Relaxed crystal structures

PtSnO4(CO2) (P63mc), relaxed in r2SCAN+rVV10:
{"group": "P6_3mc", "cell": {"a": 3.163, "c": 27.736}, "sites": [["Pt", "2a", 0, 0, 0], ["Sn", "2b", "1/3", "2/3", 0.1484], ["C", "2a", 0, 0, 0.3364], ["O", "2a", 0, 0, 0.1845], ["O", "2a", 0, 0, 0.2945], ["O", "2a", 0, 0, 0.3783], ["O", "2b", "1/3", "2/3", 0.0326], ["O", "2b", "1/3", "2/3", 0.4672], ["O", "2b", "1/3", "2/3", 0.6126]]}

PtSnO4(CO2) (I4/m), relaxed in r2SCAN+rVV10:
{"group": "I4/m", "cell": {"a": 18.127, "c": 3.162}, "sites": [["Sn", "8h", 0.4143, 0.0997, 0], ["Pt", "8h", 0.3037, 0.2, 0.5], ["O", "8h", 0.5262, 0.0938, 0], ["O", "8h", 0.3023, 0.1302, 0], ["O", "8h", 0.4118, 0.1738, 0.5], ["O", "8h", 0.1961, 0.2289, 0.5], ["C", "8h", 0.0274, 0.1592, 0.5], ["O", "8h", -0.009, 0.2118, 0.5], ["O", "8h", 0.0642, 0.1067, 0.5]]}

PtSnO4(CO2) (P1), relaxed in r2SCAN+rVV10:
{"group": "P1", "cell": {"a": 7.36, "b": 4.502, "c": 6.283, "alpha": 89.72, "beta": 77.69, "gamma": 94.21}, "sites": [["Pt", "1a", 0.153, 0, 0.122], ["Pt", "1a", 0.1491, -0.0082, 0.6271], ["O", "1a", -0.0061, 0.1184, 0.4132], ["O", "1a", 0.0192, 0.1553, 0.9073], ["O", "1a", 0.2982, 0.8732, 0.8383], ["O", "1a", 0.2847, 0.8019, 0.3438], ["C", "1a", 0.3005, 0.5002, 0.3395], ["O", "1a", 0.3129, 0.3904, 0.1532], ["O", "1a", 0.3065, 0.3839, 0.5221], ["Sn", "1a", 0.8128, 0.4576, 0.9647], ["Sn", "1a", 0.8215, 0.4662, 0.4487], ["O", "1a", 0.9692, 0.6277, 0.6762], ["O", "1a", 0.9727, 0.6576, 0.158], ["O", "1a", 0.67, 0.3074, 0.2474], ["O", "1a", 0.6731, 0.2246, 0.7413], ["C", "1a", 0.6475, 0.9265, 0.75], ["O", "1a", 0.6454, 0.8062, 0.9331], ["O", "1a", 0.642, 0.7977, 0.5734]]}

PtSnO4(CO2) (Pmn21), relaxed in r2SCAN+rVV10:
{"group": "Pmn2_1", "cell": {"a": 3.159, "b": 58.594, "c": 4.651}, "sites": [["Pt", "2a", 0, 0.0187, 0], ["O", "2a", 0.5, 0.0009, 0.1472], ["O", "2a", 0.5, 0.0365, 0.8528], ["Pt", "2a", 0.5, 0.0561, 0.5], ["O", "2a", 0, 0.0383, 0.3529], ["O", "2a", 0, 0.0739, 0.6468], ["Pt", "2a", 0, 0.0935, 0.0001], ["O", "2a", 0.5, 0.0756, 0.1467], ["O", "2a", 0.5, 0.1115, 0.8555], ["Pt", "2a", 0.5, 0.1307, 0.501], ["O", "2a", 0, 0.1131, 0.3522], ["O", "2a", 0, 0.1478, 0.6579], ["Sn", "2a", 0, 0.1702, 0.0014], ["O", "2a", 0.5, 0.1533, 0.1804], ["O", "2a", 0.5, 0.1862, 0.8075], ["Sn", "2a", 0.5, 0.2115, 0.504], ["O", "2a", 0, 0.1958, 0.3032], ["O", "2a", 0, 0.2268, 0.708], ["Sn", "2a", 0, 0.2529, 0.0021], ["O", "2a", 0.5, 0.2377, 0.2094], ["O", "2a", 0.5, 0.2674, 0.7868], ["Sn", "2a", 0.5, 0.2944, 0.5125], ["O", "2a", 0, 0.2804, 0.2735], ["O", "2a", 0, 0.311, 0.6718], ["C", "2a", 0.5, 0.3406, 0.9747], ["O", "2a", 0.5, 0.3281, 0.1695], ["O", "2a", 0.5, 0.3537, 0.7899], ["C", "2a", 0, 0.3861, 0.4818], ["O", "2a", 0, 0.3739, 0.2856], ["O", "2a", 0, 0.3983, 0.6781], ["C", "2a", 0.5, 0.4317, 0.9804], ["O", "2a", 0.5, 0.4197, 0.1786], ["O", "2a", 0.5, 0.4437, 0.7821], ["C", "2a", 0, 0.4772, 0.4807], ["O", "2a", 0, 0.4653, 0.2819], ["O", "2a", 0, 0.4892, 0.6795]]}

PtSnO4(CO2) (Pmn21), relaxed in r2SCAN+rVV10:
{"group": "Pmn2_1", "cell": {"a": 3.175, "b": 57.788, "c": 4.66}, "sites": [["Sn", "2a", 0, 0.0209, -0.0002], ["O", "2a", 0.5, 0.0051, 0.2001], ["O", "2a", 0.5, 0.0367, 0.7996], ["Sn", "2a", 0.5, 0.0626, 0.4996], ["O", "2a", 0, 0.0468, 0.2997], ["O", "2a", 0, 0.0785, 0.699], ["Sn", "2a", 0, 0.1044, 0], ["O", "2a", 0.5, 0.0884, 0.1985], ["O", "2a", 0.5, 0.1205, 0.8031], ["Sn", "2a", 0.5, 0.1461, 0.4983], ["O", "2a", 0, 0.1298, 0.3068], ["O", "2a", 0, 0.1631, 0.6764], ["Pt", "2a", 0, 0.186, -0.0022], ["O", "2a", 0.5, 0.1687, 0.1545], ["O", "2a", 0.5, 0.2036, 0.8488], ["Pt", "2a", 0.5, 0.2235, 0.4976], ["O", "2a", 0, 0.2054, 0.352], ["O", "2a", 0, 0.2414, 0.6464], ["Pt", "2a", 0, 0.2614, 0.0009], ["O", "2a", 0.5, 0.2432, 0.144], ["O", "2a", 0.5, 0.2801, 0.863], ["Pt", "2a", 0.5, 0.2983, 0.5126], ["O", "2a", 0, 0.2806, 0.3553], ["O", "2a", 0, 0.3155, 0.667], ["C", "2a", 0.5, 0.3386, 1.008], ["O", "2a", 0.5, 0.3235, 0.1738], ["O", "2a", 0.5, 0.3542, 0.8539], ["C", "2a", 0, 0.3849, 0.5312], ["O", "2a", 0, 0.3718, 0.3421], ["O", "2a", 0, 0.3979, 0.7209], ["C", "2a", 0.5, 0.4309, 1.0267], ["O", "2a", 0.5, 0.4185, 0.2225], ["O", "2a", 0.5, 0.4433, 0.8309], ["C", "2a", 0, 0.477, 0.5278], ["O", "2a", 0, 0.4647, 0.3304], ["O", "2a", 0, 0.4892, 0.7253]]}

PtSnO4(CO2) (P21), relaxed in r2SCAN+rVV10:
{"group": "P2_1", "cell": {"a": 29.489, "b": 4.606, "c": 6.331, "beta": 89.21}, "sites": [["Pt", "2a", 0.0374, 0.0002, 0.1226], ["Pt", "2a", 0.0374, 0, 0.6226], ["O", "2a", 0.0017, 0.1446, 0.3749], ["O", "2a", 0.0017, 0.145, 0.8749], ["O", "2a", 0.0733, 0.857, 0.3703], ["O", "2a", 0.0733, 0.8571, 0.8702], ["Pt", "2a", 0.1117, 0.5004, 0.3673], ["Pt", "2a", 0.1118, 0.5004, 0.8683], ["O", "2a", 0.0765, 0.3555, 0.1201], ["O", "2a", 0.0766, 0.354, 0.6201], ["O", "2a", 0.1463, 0.657, 0.1156], ["O", "2a", 0.1464, 0.6524, 0.6156], ["Sn", "2a", 0.191, 0.0071, 0.1128], ["Sn", "2a", 0.1903, -0.0025, 0.6126], ["O", "2a", 0.1562, 0.1744, 0.3643], ["O", "2a", 0.1562, 0.1746, 0.8656], ["O", "2a", 0.2248, 0.8208, 0.359], ["O", "2a", 0.2247, 0.8209, 0.8621], ["Sn", "2a", 0.274, 0.5005, 0.3658], ["Sn", "2a", 0.2737, 0.5012, 0.8489], ["O", "2a", 0.2391, 0.3409, 0.1098], ["O", "2a", 0.2386, 0.3065, 0.6094], ["O", "2a", 0.3097, 0.6397, 0.6053], ["O", "2a", 0.307, 0.732, 0.1049], ["C", "2a", 0.3133, 0.0192, 0.1035], ["O", "2a", 0.3163, 0.1419, 0.2815], ["O", "2a", 0.3158, 0.1404, 0.9244], ["C", "2a", 0.4104, -0.1273, 0.2643], ["O", "2a", 0.3993, 0.6716, 0.3621], ["O", "2a", 0.4207, 0.0744, 0.1642], ["C", "2a", 0.4036, 0.3866, 0.7659], ["O", "2a", 0.4125, 0.1884, 0.6602], ["O", "2a", 0.3946, 0.5833, 0.8732], ["C", "2a", 0.4971, -0.1146, 0.7481], ["O", "2a", 0.5081, 0.0805, 0.8514], ["O", "2a", 0.4861, 0.6905, 0.6446]]}

PtSnO4 (P2/m), no spin, relaxed in r2SCAN+rVV10:
{"group": "P2/m", "cell": {"a": 4.589, "b": 3.192, "c": 4.663, "beta": 90.41}, "sites": [["Pt", "1a", 0, 0, 0], ["Sn", "1h", 0.5, 0.5, 0.5], ["O", "2m", 0.2891, 0, 0.3197], ["O", "2n", 0.2045, 0.5, 0.8319]]}

PtSnO4(CO2) (P2/m), relaxed in r2SCAN+rVV10:
{"group": "P2/m", "cell": {"a": 40.611, "b": 3.162, "c": 6.583, "beta": 91.16}, "sites": [["Pt", "2m", 0.0392, 0, 0.2535], ["Pt", "2n", 0.0387, 0.5, 0.7539], ["O", "2n", 0.0324, 0.5, 0.4434], ["O", "2n", 0.0457, 0.5, 0.0634], ["O", "2m", 0.0682, 0, 0.7089], ["O", "2m", 0.0092, 0, 0.7999], ["Pt", "2m", 0.1163, 0, 0.7637], ["Pt", "2n", 0.1175, 0.5, 0.2652], ["O", "2n", 0.1108, 0.5, 0.9554], ["O", "2n", 0.1238, 0.5, 0.5745], ["O", "2m", 0.1482, 0, 0.245], ["O", "2m", 0.0878, 0, 0.3054], ["Sn", "2m", 0.1998, 0, 0.2827], ["Sn", "2n", 0.196, 0.5, 0.783], ["O", "2n", 0.1962, 0.5, 0.4777], ["O", "2n", 0.2005, 0.5, 0.0881], ["O", "2m", 0.2288, 0, 0.7797], ["O", "2m", 0.1649, 0, 0.7994], ["Sn", "2m", 0.2781, 0, 0.7966], ["Sn", "2n", 0.285, 0.5, 0.2989], ["O", "2n", 0.2825, 0.5, 0.9865], ["O", "2n", 0.2842, 0.5, 0.611], ["O", "2m", 0.3149, 0, 0.3001], ["O", "2m", 0.2499, 0, 0.3006], ["C", "2m", 0.3679, 0, 0.8035], ["O", "2m", 0.3392, 0, 0.7955], ["O", "2m", 0.3963, 0, 0.811], ["C", "2n", 0.3696, 0.5, 0.2999], ["O", "2n", 0.3726, 0.5, 0.4754], ["O", "2n", 0.3684, 0.5, 0.124], ["C", "2m", 0.4572, 0, 0.2694], ["O", "2m", 0.4288, 0, 0.2474], ["O", "2m", 0.4856, 0, 0.2914], ["C", "2n", 0.4563, 0.5, 0.7683], ["O", "2n", 0.463, 0.5, 0.9402], ["O", "2n", 0.4494, 0.5, 0.5967]]}

PtSnO4(CO2) (P1), relaxed in r2SCAN+rVV10:
{"group": "P1", "cell": {"a": 7.343, "b": 5.513, "c": 6.347, "alpha": 54.08, "beta": 77.33, "gamma": 88.66}, "sites": [["Pt", "1a", 0.157, 0, 0.13], ["Pt", "1a", 0.1438, -0.0077, 0.6149], ["O", "1a", 0.0027, 0.118, 0.3429], ["O", "1a", 0.0248, 0.1517, 0.8309], ["O", "1a", 0.2703, 0.821, 0.4344], ["O", "1a", 0.2909, 0.8244, 0.9237], ["C", "1a", 0.3046, 0.5244, 0.0708], ["O", "1a", 0.3137, 0.4114, -0.0558], ["O", "1a", 0.3149, 0.3969, 0.3122], ["Sn", "1a", 0.828, 0.4306, 0.7228], ["Sn", "1a", 0.8003, 0.4338, 0.2531], ["O", "1a", 0.9801, 0.6345, 0.3314], ["O", "1a", 0.937, 0.6385, 0.8612], ["O", "1a", 0.6881, 0.2091, 0.6378], ["O", "1a", 0.6619, 0.211, 1.1368], ["C", "1a", 0.6429, 0.9027, 0.299], ["O", "1a", 0.6489, 0.7809, 0.5371], ["O", "1a", 0.6367, 0.7857, 0.179]]}

PtSnO4(CO2) (P21), relaxed in r2SCAN+rVV10:
{"group": "P2_1", "cell": {"a": 59.9, "b": 4.642, "c": 3.156, "beta": 91.09}, "sites": [["Pt", "2a", 0.0183, -0.001, 0.2566], ["O", "2a", 0.0009, 0.1458, 0.7503], ["O", "2a", 0.0358, 0.8522, 0.763], ["Pt", "2a", 0.055, 0.499, 0.7699], ["O", "2a", 0.0375, 0.3523, 0.2636], ["O", "2a", 0.0725, 0.6455, 0.2762], ["Pt", "2a", 0.0916, -0.0009, 0.2832], ["O", "2a", 0.0741, 0.1453, 0.7768], ["O", "2a", 0.1093, 0.8548, 0.7895], ["Pt", "2a", 0.1281, 0.5, 0.7963], ["O", "2a", 0.1109, 0.3516, 0.2901], ["O", "2a", 0.1449, 0.6568, 0.3024], ["Sn", "2a", 0.1669, 0.0004, 0.3104], ["O", "2a", 0.1503, 0.1793, 0.8044], ["O", "2a", 0.1825, 0.8062, 0.816], ["Sn", "2a", 0.2074, 0.503, 0.825], ["O", "2a", 0.192, 0.3019, 0.3195], ["O", "2a", 0.2223, 0.7073, 0.3304], ["Sn", "2a", 0.2479, 0.0013, 0.3397], ["O", "2a", 0.233, 0.2085, 0.8343], ["O", "2a", 0.2622, 0.7857, 0.8447], ["Sn", "2a", 0.2886, 0.5119, 0.8536], ["O", "2a", 0.2748, 0.2721, 0.3495], ["O", "2a", 0.3051, 0.6665, 0.3591], ["C", "2a", 0.3349, 0.012, 0.0215], ["O", "2a", 0.3215, 0.1599, 0.8616], ["O", "2a", 0.3491, 0.8727, 0.1665], ["C", "2a", 0.3834, 0.541, 0.588], ["O", "2a", 0.3718, 0.3634, 0.7203], ["O", "2a", 0.3949, 0.7193, 0.4555], ["C", "2a", 0.4303, 1.0343, -0.0625], ["O", "2a", 0.4195, 1.2218, 0.0671], ["O", "2a", 0.4664, 0.3456, 0.441], ["C", "2a", 0.4768, 0.536, 0.3106], ["O", "2a", 0.4409, -0.1534, 0.8079], ["O", "2a", 0.5129, 0.2265, 0.8198]]}

PtSnO4(CO2) (Pmn21), no spin, relaxed in r2SCAN+rVV10:
{"group": "Pmn2_1", "cell": {"a": 3.145, "b": 29.375, "c": 4.686}, "sites": [["Pt", "2a", 0, 0.0372, 0], ["O", "2a", 0.5, 0.0015, 0.1473], ["O", "2a", 0.5, 0.0731, 0.8546], ["Pt", "2a", 0.5, 0.111, 0.5011], ["O", "2a", 0, 0.0761, 0.3507], ["O", "2a", 0, 0.1451, 0.6591], ["Sn", "2a", 0, 0.1898, 0.0015], ["O", "2a", 0.5, 0.1563, 0.1828], ["O", "2a", 0.5, 0.2205, 0.7994], ["Sn", "2a", 0.5, 0.2724, 0.5138], ["O", "2a", 0, 0.2433, 0.2826], ["O", "2a", 0, 0.3063, 0.667], ["C", "2a", 0.5, 0.3641, 0.9749], ["O", "2a", 0.5, 0.3386, 0.1646], ["O", "2a", 0.5, 0.391, 0.795], ["C", "2a", 0, 0.4547, 0.4828], ["O", "2a", 0, 0.4299, 0.2902], ["O", "2a", 0, 0.4795, 0.6755]]}

PtSnO4(CO2) (P21), relaxed in r2SCAN+rVV10:
{"group": "P2_1", "cell": {"a": 3.145, "b": 4.62, "c": 30.458, "beta": 90.81}, "sites": [["Pt", "2a", 0.2242, 0.0006, 0.3109], ["Pt", "2a", 0.266, 0.0003, 0.6169], ["Sn", "2a", 0.2445, 0.9953, 0.4599], ["Sn", "2a", 0.2867, 0.0078, 0.7656], ["C", "2a", 0.1588, 0.5052, 0.8584], ["C", "2a", 0.356, 0.5219, 0.0465], ["O", "2a", 0.0278, 0.3531, 0.8851], ["O", "2a", 0.2086, 0.6686, 0.2025], ["O", "2a", 0.2153, 0.6976, 0.0233], ["O", "2a", 0.217, 0.2566, 0.2583], ["O", "2a", 0.2313, 0.7358, 0.3628], ["O", "2a", 0.2374, 0.2821, 0.4075], ["O", "2a", 0.2517, 0.7088, 0.5122], ["O", "2a", 0.259, 0.2719, 0.5661], ["O", "2a", 0.273, 0.7377, 0.669], ["O", "2a", 0.2791, 0.2809, 0.7128], ["O", "2a", 0.3033, 0.6651, 0.833], ["O", "2a", 0.4962, 0.3466, 0.0698]]}

PtSnO4(CO2) (Pmn21), no spin, relaxed in r2SCAN+rVV10:
{"group": "Pmn2_1", "cell": {"a": 3.142, "b": 29.617, "c": 4.632}, "sites": [["Pt", "2a", 0, 0.0372, -0.0007], ["O", "2a", 0.5, 0.0166, 0.2367], ["O", "2a", 0.5, 0.0581, 0.7632], ["Pt", "2a", 0.5, 0.1113, 0.5], ["O", "2a", 0, 0.0907, 0.2635], ["O", "2a", 0, 0.1362, 0.7187], ["Sn", "2a", 0, 0.1903, 0.0045], ["O", "2a", 0.5, 0.1637, 0.2287], ["O", "2a", 0.5, 0.2178, 0.7824], ["Sn", "2a", 0.5, 0.2724, 0.5135], ["O", "2a", 0, 0.2462, 0.2676], ["O", "2a", 0, 0.3048, 0.6807], ["C", "2a", 0.5, 0.3643, 0.9791], ["O", "2a", 0.5, 0.3403, 0.1781], ["O", "2a", 0.5, 0.3898, 0.7906], ["C", "2a", 0, 0.4548, 0.4847], ["O", "2a", 0, 0.4307, 0.2871], ["O", "2a", 0, 0.4788, 0.6824]]}
